Relaxed structures from a DFT study of interstitial Fe inside the layer in free-standing monolayer 1T-SnS2

They can include metastable forms and reference structures, such as a clean host or a free molecule. Learned potentials proposed many of the starting structures, and made any amorphous part.

A slab (FeS72Sn36, charge +1, net moment 5 μB), relaxed in HSE06:
109
Lattice="21.9573 0 0 -10.9787 19.0156 0 0 0 19" pbc="T T F"
Fe 9.152 17.961 7.443
S 20.129 1.038 8.411
S 7.338 16.914 8.411
S 10.964 16.913 8.411
S 1.84 1.062 8.543
S 16.461 1.062 8.543
S 9.151 13.724 8.543
S 5.495 1.047 8.565
S 12.807 1.047 8.565
S 9.151 1.056 8.573
S -0.013 4.247 8.602
S 3.654 4.235 8.565
S 7.322 4.228 8.567
S 10.979 4.228 8.568
S 14.647 4.235 8.566
S 18.314 4.247 8.602
S -1.828 7.397 8.607
S 1.829 7.396 8.585
S 5.49 7.397 8.573
S 9.151 7.394 8.568
S 12.811 7.396 8.574
S 16.472 7.396 8.585
S -3.653 10.568 8.596
S -0.004 10.568 8.595
S 3.66 10.567 8.584
S 7.31 10.567 8.565
S 10.991 10.567 8.566
S 14.641 10.567 8.585
S -5.487 13.734 8.607
S -1.828 13.728 8.595
S 1.83 13.734 8.606
S 5.466 13.737 8.602
S 12.835 13.737 8.602
S -7.307 16.881 8.602
S -3.659 16.902 8.584
S 0.003 16.902 8.584
S 3.651 16.881 8.602
Sn 0.045 0.026 9.976
Sn 3.687 0 10.013
Sn 7.329 0.005 10.032
Sn 10.972 0.005 10.032
Sn 14.614 0 10.013
Sn 18.257 0.025 9.975
Sn 1.844 3.192 10.013
Sn 5.496 3.173 10.018
Sn 9.151 3.173 10.021
Sn 12.805 3.173 10.019
Sn 16.457 3.192 10.013
Sn 3.669 6.344 10.032
Sn 7.323 6.338 10.021
Sn 10.978 6.338 10.022
Sn 14.632 6.344 10.032
Sn -5.488 9.509 10.041
Sn 1.831 9.509 10.041
Sn 5.491 9.499 10.032
Sn 9.151 9.503 10.019
Sn 12.811 9.499 10.032
Sn -0.006 12.673 10.05
Sn 7.308 12.656 10.013
Sn 10.993 12.656 10.013
Sn -1.828 15.847 10.041
Sn 9.151 15.798 9.975
Sn -1.828 3.314 10.143
Sn -3.674 6.374 10.052
Sn 0.018 6.374 10.052
Sn -1.828 9.518 10.05
Sn -7.296 12.647 10.052
Sn 3.639 12.647 10.052
Sn -3.65 12.673 10.05
Sn -9.023 15.775 10.143
Sn -5.45 15.844 10.052
Sn 1.793 15.844 10.052
Sn 5.367 15.776 10.142
S 9.151 17.96 11.327
S -0.001 2.078 11.447
S 18.302 2.077 11.447
S 7.351 14.811 11.447
S 10.95 14.811 11.447
S -9.179 17.977 11.447
S 5.524 17.976 11.447
S 3.641 2.102 11.461
S 7.321 2.114 11.474
S 10.98 2.114 11.474
S 14.66 2.102 11.461
S 1.832 5.28 11.486
S 5.492 5.283 11.474
S 9.15 5.283 11.472
S 12.81 5.283 11.475
S 16.469 5.28 11.486
S 3.668 8.449 11.487
S 14.634 8.449 11.488
S -3.661 8.462 11.505
S 0.005 8.462 11.505
S 7.321 8.452 11.474
S 10.98 8.452 11.475
S -5.481 11.614 11.505
S -1.828 11.622 11.507
S 1.824 11.614 11.505
S 5.494 11.623 11.486
S 9.15 11.645 11.461
S 12.807 11.623 11.486
S -3.648 14.789 11.505
S -0.008 14.789 11.505
S -5.49 17.962 11.486
S -1.828 17.967 11.487
S 1.834 17.962 11.486
S -1.828 5.358 11.557
S -7.252 14.753 11.557
S 3.596 14.753 11.556

A slab (FeS72Sn36, charge +1, net moment 3 μB), relaxed in HSE06:
109
Lattice="21.9573 0 0 -10.9787 19.0156 0 0 0 19" pbc="T T F"
Fe 9.694 18.272 7.705
S 19.811 1.289 8.058
S 11.023 16.51 8.058
S 7.532 17.024 8.17
S 16.396 1.047 8.325
S 1.873 1.08 8.266
S 5.524 1.063 8.282
S 9.156 1.058 8.327
S 12.788 1.055 8.341
S 3.684 4.249 8.282
S 7.332 4.231 8.323
S 10.98 4.226 8.35
S 14.62 4.23 8.348
S -0.002 4.254 8.289
S 18.265 4.274 8.326
S -1.843 7.404 8.34
S 1.833 7.408 8.318
S 5.496 7.397 8.327
S 9.151 7.393 8.35
S 7.309 10.544 8.341
S 10.975 10.543 8.348
S -0.005 10.565 8.339
S 3.664 10.568 8.333
S -5.487 13.715 8.34
S -1.83 13.726 8.338
S 1.829 13.731 8.346
S 9.106 13.673 8.325
S 12.835 13.678 8.326
S -7.294 16.884 8.289
S -3.645 16.896 8.317
S 0.007 16.901 8.333
S 12.804 7.39 8.362
S 16.452 7.401 8.358
S 14.637 10.544 8.358
S -3.668 10.557 8.353
S 5.484 13.771 8.36
S 3.691 16.876 8.359
Sn 3.704 0.008 9.696
Sn 18.261 0.023 9.724
Sn 1.861 3.2 9.696
Sn -1.844 3.256 9.743
Sn -9.08 15.787 9.743
Sn 9.153 15.8 9.724
Sn 0.076 0.042 9.83
Sn 7.331 0 9.764
Sn 10.967 0.002 9.789
Sn 14.605 0.006 9.788
Sn 5.501 3.174 9.753
Sn 9.148 3.169 9.789
Sn 12.796 3.169 9.807
Sn 16.443 3.18 9.779
Sn 3.668 6.346 9.764
Sn 7.321 6.335 9.789
Sn 10.974 6.334 9.81
Sn 14.628 6.339 9.817
Sn 0.005 6.363 9.765
Sn 18.279 6.362 9.803
Sn -1.834 9.51 9.795
Sn 1.825 9.507 9.782
Sn 5.487 9.494 9.789
Sn 9.145 9.494 9.807
Sn 12.806 9.495 9.817
Sn 16.463 9.503 9.814
Sn 7.309 12.642 9.788
Sn 10.978 12.647 9.779
Sn 14.651 12.646 9.803
Sn -3.657 12.669 9.795
Sn -0.01 12.669 9.793
Sn 3.639 12.653 9.792
Sn -5.464 15.835 9.765
Sn -1.831 15.839 9.781
Sn 1.801 15.838 9.792
Sn 5.384 15.783 9.891
S -0.027 2.127 11.149
S -9.149 17.925 11.149
S 9.133 17.948 11.149
S 3.643 2.101 11.17
S 7.306 2.106 11.22
S 10.97 2.104 11.249
S 14.641 2.105 11.249
S 18.316 2.109 11.179
S -1.819 5.292 11.233
S 1.829 5.265 11.195
S 5.479 5.271 11.22
S 9.138 5.274 11.248
S 0.003 8.448 11.237
S 3.653 8.445 11.231
S 7.309 8.445 11.249
S 1.822 11.61 11.244
S 5.481 11.622 11.241
S 9.146 11.624 11.249
S -7.303 14.791 11.233
S -3.659 14.792 11.237
S -0.011 14.786 11.244
S 7.316 14.824 11.199
S 10.986 14.805 11.179
S 1.828 17.948 11.241
S 5.519 17.937 11.199
S -5.503 17.964 11.195
S -1.836 17.954 11.231
S 12.803 5.274 11.262
S 16.466 5.271 11.253
S 10.97 8.447 11.262
S 14.635 8.448 11.271
S -3.657 8.453 11.261
S -5.485 11.619 11.261
S -1.831 11.618 11.25
S 12.8 11.622 11.253
S 3.604 14.756 11.295

A slab (FeS72Sn36, charge +2, net moment 4 μB), relaxed in HSE06:
109
Lattice="21.9573 0 0 -10.9787 19.0156 0 0 0 19" pbc="T T F"
Fe 9.156 17.958 7.396
S 20.129 1.023 8.4
S 7.352 16.918 8.402
S 10.955 16.915 8.401
S 5.494 1.047 8.586
S 12.81 1.048 8.587
S 1.84 1.058 8.556
S 9.152 1.052 8.595
S 16.464 1.059 8.557
S -0.041 4.228 8.639
S 3.658 4.228 8.586
S 7.32 4.223 8.586
S 10.984 4.223 8.586
S 14.646 4.229 8.586
S 18.345 4.229 8.639
S -1.826 7.394 8.642
S 1.83 7.395 8.612
S 5.49 7.394 8.595
S 9.152 7.395 8.586
S 12.814 7.394 8.596
S 16.474 7.395 8.612
S -3.653 10.564 8.629
S 0.001 10.564 8.629
S 3.66 10.565 8.612
S 7.316 10.565 8.586
S 10.989 10.564 8.586
S 14.645 10.564 8.612
S -5.485 13.731 8.642
S -1.826 13.729 8.629
S 1.833 13.732 8.642
S 9.153 13.724 8.557
S 5.468 13.768 8.639
S 12.838 13.767 8.639
S -7.333 16.86 8.639
S -3.656 16.897 8.611
S 0.004 16.898 8.612
S 3.681 16.862 8.639
Sn 0.03 0.013 9.956
Sn 3.689 -0.001 10.03
Sn 14.616 -0.001 10.031
Sn 18.275 0.014 9.955
Sn 1.847 3.19 10.03
Sn 5.5 3.171 10.037
Sn 9.152 3.171 10.04
Sn 12.805 3.172 10.038
Sn 16.458 3.19 10.03
Sn 7.326 6.335 10.04
Sn 10.979 6.335 10.04
Sn 9.152 9.498 10.038
Sn 7.311 12.652 10.031
Sn 10.995 12.652 10.03
Sn 9.153 15.814 9.956
Sn 7.332 0.003 10.054
Sn 10.973 0.003 10.055
Sn 3.672 6.342 10.054
Sn 14.632 6.342 10.055
Sn -3.675 6.382 10.086
Sn 0.022 6.382 10.086
Sn -5.484 9.507 10.072
Sn -1.826 9.518 10.086
Sn 1.832 9.507 10.072
Sn 5.493 9.495 10.055
Sn 12.812 9.495 10.055
Sn -7.285 12.636 10.086
Sn 3.634 12.637 10.086
Sn -3.645 12.669 10.086
Sn -0.007 12.669 10.087
Sn -5.437 15.838 10.086
Sn -1.826 15.843 10.072
Sn 1.786 15.838 10.086
Sn -1.827 3.346 10.197
Sn -8.99 15.755 10.197
Sn 5.34 15.756 10.196
S 9.154 17.958 11.332
S -0.033 2.073 11.443
S 18.338 2.073 11.443
S 7.338 14.839 11.444
S 10.969 14.838 11.443
S -9.196 17.944 11.443
S 5.544 17.945 11.444
S 3.638 2.096 11.479
S 7.315 2.112 11.494
S 10.989 2.112 11.495
S 14.667 2.097 11.48
S 1.831 5.269 11.508
S 5.49 5.273 11.494
S 9.152 5.28 11.491
S 12.814 5.273 11.495
S 16.474 5.269 11.508
S 3.666 8.448 11.511
S 14.638 8.448 11.512
S -3.663 8.464 11.541
S 0.011 8.463 11.54
S 7.327 8.455 11.495
S 10.977 8.455 11.495
S -5.477 11.606 11.54
S -1.826 11.619 11.545
S 1.825 11.606 11.54
S 5.501 11.626 11.508
S 9.153 11.648 11.48
S 12.804 11.626 11.508
S -3.64 14.787 11.54
S -0.012 14.788 11.54
S -5.496 17.961 11.508
S -1.826 17.961 11.511
S 1.844 17.961 11.508
S -1.826 5.366 11.604
S -7.241 14.745 11.604
S 3.59 14.746 11.603

A slab (FeS72Sn36, net moment 4 μB), relaxed in HSE06:
109
Lattice="21.9573 0 0 -10.9787 19.0156 0 0 0 19" pbc="T T F"
Fe 9.697 18.276 7.718
S 19.691 1.277 8.028
S 10.952 16.415 8.029
S 2.012 1.161 8.232
S 7.427 16.965 8.247
S 5.566 1.079 8.301
S 0.012 4.253 8.271
S 3.718 4.281 8.301
S 18.263 4.274 8.326
S -1.834 7.412 8.327
S 1.843 7.417 8.317
S -3.662 10.562 8.344
S 0.001 10.57 8.334
S 3.67 10.569 8.343
S -5.476 13.721 8.326
S -1.824 13.731 8.334
S 1.828 13.732 8.342
S 12.833 13.679 8.326
S -7.289 16.899 8.271
S -3.634 16.903 8.317
S 0.01 16.909 8.342
S 16.391 1.041 8.364
S 9.176 1.07 8.35
S 12.79 1.062 8.367
S 7.35 4.244 8.354
S 10.989 4.232 8.378
S 14.624 4.232 8.366
S 5.514 7.411 8.35
S 9.16 7.401 8.378
S 12.81 7.396 8.378
S 16.455 7.405 8.358
S 7.315 10.545 8.367
S 10.977 10.548 8.366
S 14.641 10.547 8.358
S 5.481 13.747 8.35
S 9.097 13.674 8.364
S 3.667 16.888 8.35
Sn 3.704 0.036 9.693
Sn -1.825 3.224 9.714
Sn 1.883 3.19 9.693
Sn 0.012 6.352 9.75
Sn -9.099 15.822 9.715
Sn -5.471 15.85 9.749
Sn 7.34 0.01 9.778
Sn 10.974 0.006 9.81
Sn 14.608 0.004 9.817
Sn 18.264 0.008 9.791
Sn 5.513 3.183 9.781
Sn 9.159 3.176 9.82
Sn 12.808 3.172 9.833
Sn 16.455 3.174 9.795
Sn 7.33 6.344 9.82
Sn 10.984 6.342 9.834
Sn 14.64 6.342 9.826
Sn -3.665 6.355 9.794
Sn 3.679 6.351 9.778
Sn -5.488 9.509 9.808
Sn -1.826 9.51 9.784
Sn 1.831 9.51 9.781
Sn 5.492 9.501 9.81
Sn 9.151 9.506 9.834
Sn 12.813 9.507 9.826
Sn 7.308 12.649 9.817
Sn -7.307 12.664 9.794
Sn -3.656 12.678 9.784
Sn -0.004 12.675 9.788
Sn 3.649 12.668 9.792
Sn 10.977 12.663 9.795
Sn -1.827 15.846 9.78
Sn 1.817 15.841 9.792
Sn 5.437 15.816 9.826
Sn 9.139 15.813 9.792
Sn 0.077 0.044 9.872
S 3.674 2.121 11.198
S 7.326 2.118 11.248
S 18.326 2.131 11.197
S -0.005 2.197 11.171
S -1.811 5.287 11.207
S 1.836 5.271 11.189
S 5.498 5.285 11.248
S 0.006 8.447 11.226
S -3.65 8.457 11.249
S 3.655 8.451 11.243
S -5.48 11.626 11.249
S -1.829 11.621 11.239
S 1.825 11.616 11.241
S -7.305 14.804 11.207
S -3.66 14.797 11.226
S -0.007 14.788 11.241
S 7.293 14.794 11.231
S 11.009 14.805 11.197
S -9.078 17.912 11.171
S 5.48 17.934 11.231
S -5.495 17.97 11.188
S -1.832 17.955 11.242
S 10.98 2.111 11.276
S 14.642 2.121 11.277
S 9.154 5.285 11.277
S 12.815 5.286 11.281
S 16.473 5.28 11.258
S 7.318 8.453 11.276
S 10.985 8.455 11.282
S 14.647 8.456 11.273
S 5.473 11.617 11.258
S 9.158 11.619 11.277
S 12.81 11.626 11.258
S 3.633 14.774 11.264
S 1.818 17.947 11.258
S 9.019 17.884 11.253

A slab (FeS72Sn36, charge -1, net moment 1 μB), relaxed in HSE06:
109
Lattice="21.9573 0 0 -10.9787 19.0156 0 0 0 19" pbc="T T F"
S 20.126 1.356 7.838
S 7.426 16.68 8.082
S 10.874 16.681 8.085
S 1.872 1.072 8.234
S 5.516 1.064 8.201
S 9.149 1.058 8.207
S 12.783 1.064 8.197
S 16.424 1.074 8.225
S 7.33 4.235 8.231
S 10.969 4.236 8.23
S 0.067 4.308 8.153
S 3.693 4.254 8.202
S 14.606 4.255 8.199
S 18.232 4.31 8.151
S -1.829 7.426 8.177
S 1.854 7.418 8.201
S 5.5 7.38 8.23
S 9.15 7.369 8.25
S 12.799 7.381 8.231
S 16.445 7.42 8.201
S 7.314 10.509 8.238
S 10.986 10.509 8.239
S -3.663 10.585 8.196
S 0.004 10.585 8.194
S 3.672 10.563 8.212
S 14.627 10.563 8.214
S 9.15 13.568 8.232
S -5.492 13.726 8.189
S -1.83 13.729 8.19
S 1.834 13.725 8.185
S 5.501 13.676 8.191
S 12.798 13.677 8.194
S -7.324 16.927 8.183
S -3.663 16.916 8.191
S 0.005 16.916 8.188
S 3.666 16.927 8.178
Fe 9.154 18.309 8.627
Sn -1.829 3.206 9.491
Sn 3.706 0.013 9.644
Sn 14.594 0.012 9.638
Sn 1.863 3.224 9.636
Sn 16.436 3.225 9.632
Sn -3.666 6.37 9.625
Sn 0.007 6.369 9.626
Sn -1.829 9.525 9.64
Sn -3.661 12.685 9.645
Sn 0.003 12.685 9.643
Sn 3.665 12.675 9.645
Sn 14.634 12.675 9.649
Sn -5.499 15.842 9.632
Sn -1.829 15.844 9.64
Sn 1.842 15.842 9.627
Sn 5.53 15.833 9.583
Sn 12.77 15.832 9.587
Sn -0.009 19.012 9.65
Sn 5.502 3.173 9.679
Sn 9.15 3.163 9.684
Sn 12.797 3.173 9.676
Sn 7.321 6.326 9.7
Sn 10.978 6.326 9.7
Sn 3.667 6.352 9.669
Sn 14.632 6.352 9.668
Sn -5.492 9.521 9.659
Sn 1.833 9.521 9.657
Sn 5.483 9.485 9.687
Sn 9.149 9.472 9.714
Sn 12.816 9.486 9.689
Sn 7.308 12.602 9.686
Sn 10.99 12.603 9.688
Sn 9.149 15.652 9.694
Sn -3.648 19.012 9.652
Sn 0.168 0.133 9.876
Sn 18.131 0.136 9.862
S -1.83 5.277 11.032
S 3.662 2.113 11.114
S 7.324 2.089 11.127
S 10.977 2.089 11.125
S 14.638 2.113 11.109
S -0.017 2.237 11.124
S 18.314 2.235 11.12
S 1.835 5.311 11.106
S 5.485 5.282 11.136
S 9.15 5.267 11.15
S 12.815 5.281 11.135
S 16.464 5.31 11.104
S 3.651 8.442 11.131
S 14.648 8.441 11.132
S -3.651 8.452 11.099
S -0.006 8.453 11.099
S -5.488 11.641 11.106
S -1.828 11.636 11.097
S 1.831 11.641 11.103
S 5.468 11.596 11.131
S 12.83 11.595 11.134
S 7.285 14.707 11.122
S 11.013 14.707 11.123
S -7.339 14.795 11.074
S -3.668 14.786 11.094
S 0.012 14.787 11.091
S 3.68 14.796 11.07
S 9.149 17.787 11.133
S -9.091 17.93 11.135
S 5.434 17.932 11.127
S -5.479 17.959 11.099
S -1.828 17.958 11.103
S 1.823 17.959 11.094
S 7.307 8.418 11.157
S 10.992 8.417 11.158
S 9.149 11.572 11.162

A slab (FeS72Sn36, net moment 4 μB), relaxed in HSE06:
109
Lattice="21.9573 0 0 -10.9787 19.0156 0 0 0 19" pbc="T T F"
Fe 9.151 17.349 7.715
S 6.911 17.178 8.027
S 11.391 17.174 8.028
S 20.131 0.936 8.243
S 9.153 13.531 8.227
S -0.013 4.231 8.347
S 18.318 4.232 8.348
S -1.826 7.403 8.339
S 1.835 7.389 8.34
S 5.492 7.37 8.348
S 12.813 7.37 8.35
S 16.47 7.389 8.341
S 3.651 10.547 8.314
S 7.305 10.492 8.297
S 11.001 10.492 8.298
S 14.655 10.547 8.315
S -3.652 10.567 8.332
S -0.001 10.567 8.332
S -5.468 13.735 8.326
S -1.826 13.744 8.345
S 1.816 13.735 8.326
S 5.474 13.716 8.268
S 12.831 13.716 8.269
S -7.256 16.915 8.326
S 3.603 16.915 8.326
S 1.858 1.136 8.362
S 5.506 1.072 8.368
S 9.153 1.061 8.381
S 12.799 1.072 8.369
S 16.446 1.137 8.363
S 3.679 4.244 8.366
S 7.324 4.218 8.38
S 10.982 4.219 8.381
S 14.626 4.245 8.368
S 9.153 7.364 8.354
S -3.64 16.915 8.36
S -0.012 16.915 8.36
Sn 7.332 12.627 9.688
Sn 10.974 12.627 9.689
Sn -7.31 12.666 9.748
Sn 3.658 12.666 9.747
Sn -9.1 15.82 9.714
Sn 5.448 15.821 9.712
Sn 0.028 0.03 9.789
Sn 3.674 0.014 9.795
Sn 7.326 0.003 9.829
Sn 10.98 0.003 9.829
Sn 14.631 0.014 9.796
Sn 18.277 0.03 9.79
Sn -1.826 3.237 9.824
Sn 1.852 3.199 9.814
Sn 5.496 3.174 9.835
Sn 9.152 3.169 9.837
Sn 12.809 3.174 9.836
Sn 16.452 3.199 9.816
Sn 3.671 6.345 9.807
Sn 7.324 6.333 9.821
Sn 10.981 6.333 9.821
Sn 14.634 6.345 9.809
Sn -3.658 6.359 9.789
Sn 0.006 6.359 9.789
Sn -5.484 9.512 9.779
Sn -1.826 9.518 9.785
Sn 1.832 9.512 9.778
Sn 5.492 9.491 9.775
Sn 9.153 9.487 9.778
Sn 12.813 9.491 9.776
Sn -3.655 12.679 9.784
Sn 0.003 12.679 9.784
Sn -5.469 15.849 9.795
Sn 1.816 15.849 9.795
Sn -1.826 15.851 9.81
Sn 9.153 15.764 9.864
S -0.014 2.139 11.228
S 18.32 2.139 11.229
S 7.324 8.45 11.246
S 10.981 8.45 11.247
S -3.657 8.464 11.239
S 0.006 8.464 11.238
S 3.661 8.462 11.24
S 14.644 8.462 11.241
S -5.492 11.623 11.225
S -1.826 11.625 11.238
S 1.841 11.623 11.224
S 5.506 11.627 11.184
S 9.152 11.61 11.194
S 12.799 11.626 11.186
S -7.321 14.776 11.207
S 3.669 14.776 11.206
S 7.248 14.758 11.167
S 11.057 14.758 11.168
S -9.143 17.932 11.196
S 5.491 17.932 11.196
S 3.667 2.111 11.276
S 7.322 2.111 11.284
S 10.983 2.111 11.285
S 14.638 2.112 11.278
S -1.826 5.32 11.261
S 1.828 5.304 11.255
S 5.49 5.289 11.276
S 9.152 5.283 11.279
S 12.815 5.289 11.277
S 16.477 5.304 11.256
S -3.656 14.784 11.25
S 0.004 14.784 11.25
S -5.491 17.961 11.26
S -1.826 17.955 11.276
S 1.838 17.961 11.26
S 9.153 18.114 11.25

A slab (FeS72Sn36, charge +2, net moment 4 μB), relaxed in rev-vdW-DF2:
109
Lattice="22.0974 0 0 -11.0487 19.1369 0 0 0 19" pbc="T T F"
Fe 9.206 18.08 7.434
S 20.253 1.021 8.327
S 7.405 17.038 8.327
S 11.007 17.036 8.327
S 1.841 1.065 8.472
S 5.521 1.059 8.483
S 9.206 1.062 8.486
S 12.892 1.058 8.482
S 16.57 1.065 8.471
S -0.045 4.246 8.54
S 18.458 4.246 8.538
S 3.675 4.255 8.482
S 7.362 4.253 8.478
S 11.05 4.253 8.477
S 14.737 4.255 8.48
S -1.842 7.439 8.527
S 1.837 7.441 8.5
S 5.521 7.445 8.486
S 9.206 7.447 8.478
S 12.891 7.445 8.484
S 16.576 7.441 8.497
S -3.682 10.635 8.512
S -0.002 10.635 8.513
S 3.683 10.638 8.501
S 7.36 10.639 8.485
S 11.052 10.638 8.483
S 14.73 10.638 8.5
S -5.529 13.825 8.53
S -1.842 13.821 8.513
S 1.845 13.825 8.531
S 9.206 13.82 8.475
S 5.509 13.865 8.543
S 12.904 13.864 8.541
S -7.396 16.978 8.541
S -3.688 17.01 8.501
S 0.003 17.01 8.501
S 3.711 16.978 8.541
Sn 0.034 0.021 9.934
Sn 18.378 0.021 9.932
Sn 9.207 15.908 9.935
Sn 3.711 0.004 9.972
Sn 7.375 0.007 9.98
Sn 11.038 0.007 9.98
Sn 14.702 0.004 9.972
Sn 1.857 3.214 9.971
Sn 5.532 3.196 9.967
Sn 9.206 3.195 9.966
Sn 12.88 3.196 9.965
Sn 16.555 3.214 9.968
Sn -3.702 6.424 10.009
Sn 0.016 6.424 10.011
Sn 3.692 6.387 9.98
Sn 7.368 6.378 9.967
Sn 11.045 6.379 9.965
Sn 14.721 6.387 9.977
Sn -5.524 9.571 9.989
Sn -1.843 9.582 10.004
Sn 1.839 9.571 9.991
Sn 5.523 9.559 9.981
Sn 9.206 9.56 9.968
Sn 12.89 9.558 9.979
Sn -7.338 12.723 10.012
Sn 3.654 12.723 10.014
Sn 7.354 12.733 9.975
Sn 11.059 12.733 9.973
Sn -3.674 12.754 10.005
Sn -0.011 12.754 10.005
Sn -5.479 15.943 10.013
Sn -1.842 15.947 9.992
Sn 1.795 15.943 10.013
Sn -1.843 3.36 10.136
Sn -9.063 15.865 10.137
Sn 5.378 15.865 10.138
S 9.207 18.078 11.334
S -0.031 2.101 11.438
S 18.443 2.101 11.437
S 7.374 14.926 11.442
S 11.039 14.924 11.441
S -9.246 18.064 11.44
S 5.562 18.064 11.44
S 3.663 2.117 11.454
S 7.36 2.129 11.457
S 11.054 2.129 11.456
S 14.751 2.117 11.452
S 1.839 5.312 11.473
S 5.522 5.312 11.457
S 9.207 5.317 11.452
S 12.892 5.312 11.455
S 16.573 5.312 11.471
S -3.691 8.522 11.493
S 0.005 8.522 11.494
S 3.683 8.506 11.47
S 7.369 8.51 11.458
S 11.045 8.51 11.457
S 14.73 8.505 11.468
S -5.515 11.682 11.495
S -1.843 11.696 11.496
S 1.831 11.683 11.496
S 5.528 11.699 11.476
S 9.207 11.717 11.456
S 12.885 11.699 11.474
S -3.667 14.884 11.496
S -0.018 14.884 11.496
S -5.53 18.078 11.475
S -1.842 18.077 11.47
S 1.846 18.078 11.474
S -1.843 5.403 11.563
S -7.293 14.843 11.565
S 3.608 14.844 11.566

A slab (FeS72Sn36, charge +1, net moment 3 μB), relaxed in rev-vdW-DF2:
109
Lattice="22.0974 0 0 -11.0487 19.1369 0 0 0 19" pbc="T T F"
S 11.223 16.908 7.822
S 20.127 1.047 8.107
S 5.535 1.081 8.095
S 9.21 1.07 8.107
S 12.878 1.072 8.133
S 3.689 4.259 8.113
S 7.368 4.257 8.11
S 11.046 4.254 8.118
S 14.718 4.258 8.133
S -1.839 7.427 8.125
S 1.84 7.433 8.119
S 5.525 7.441 8.111
S 9.204 7.438 8.11
S 12.886 7.436 8.106
S 16.578 7.423 8.115
S -3.673 10.618 8.099
S 0.008 10.627 8.111
S 3.69 10.637 8.119
S 7.363 10.624 8.112
S 11.038 10.615 8.094
S 14.743 10.604 8.087
S -5.507 13.811 8.072
S -1.825 13.819 8.099
S 1.856 13.826 8.125
S 12.897 13.753 8.058
S -7.303 17.039 8.058
S -3.653 17.015 8.088
S 0.019 17.016 8.115
S 7.319 17.129 8.107
S 1.811 1.068 8.179
S 16.539 1.082 8.19
S -0.014 4.221 8.158
S 18.414 4.226 8.157
S 5.544 13.849 8.158
S 9.188 13.847 8.18
S 3.706 17.024 8.157
Fe 9.445 17.937 8.493
Sn -9.163 15.922 9.469
Sn 3.737 0.003 9.577
Sn 7.379 0 9.583
Sn 11.03 0.003 9.606
Sn 14.671 0.017 9.647
Sn 1.881 3.224 9.617
Sn 5.54 3.197 9.6
Sn 9.204 3.194 9.602
Sn 12.868 3.202 9.622
Sn 16.528 3.233 9.647
Sn -3.687 6.39 9.615
Sn 0.002 6.389 9.615
Sn 3.692 6.388 9.601
Sn 7.368 6.378 9.6
Sn 11.044 6.38 9.601
Sn 14.72 6.393 9.606
Sn -5.518 9.563 9.586
Sn -1.838 9.569 9.596
Sn 1.841 9.568 9.6
Sn 5.521 9.556 9.6
Sn 9.209 9.551 9.598
Sn 12.896 9.558 9.582
Sn -7.345 12.737 9.551
Sn 7.356 12.706 9.616
Sn 11.073 12.711 9.577
Sn -3.673 12.752 9.572
Sn 0.001 12.754 9.597
Sn 3.675 12.751 9.615
Sn -5.496 15.94 9.552
Sn -1.834 15.944 9.587
Sn 1.829 15.945 9.615
Sn -1.854 3.221 9.668
Sn 5.489 15.942 9.669
Sn 18.272 0.083 9.771
Sn 0.155 0.079 9.859
Sn 9.215 15.776 9.861
S -7.374 14.889 11.01
S 3.698 2.115 11.088
S 7.366 2.12 11.08
S 11.034 2.127 11.096
S 14.703 2.143 11.129
S -1.84 5.334 11.122
S 1.85 5.325 11.101
S 5.525 5.317 11.086
S 9.203 5.319 11.088
S 12.882 5.328 11.096
S 16.56 5.346 11.111
S -3.682 8.513 11.087
S 0.002 8.509 11.091
S 3.682 8.506 11.088
S 7.366 8.505 11.086
S 11.054 8.509 11.08
S 14.732 8.516 11.08
S -5.521 11.699 11.058
S -1.843 11.695 11.075
S 1.839 11.691 11.091
S 5.521 11.683 11.1
S 9.224 11.688 11.087
S 12.907 11.688 11.062
S -3.685 14.879 11.059
S -0.007 14.879 11.087
S 3.667 14.874 11.122
S 11.153 14.861 11.107
S -9.134 17.996 11.106
S -5.51 18.063 11.062
S -1.85 18.068 11.08
S 1.809 18.069 11.111
S -0.004 2.181 11.177
S 18.387 2.195 11.173
S 7.315 14.861 11.178
S 5.451 18.062 11.172
S 9.112 18.129 11.177
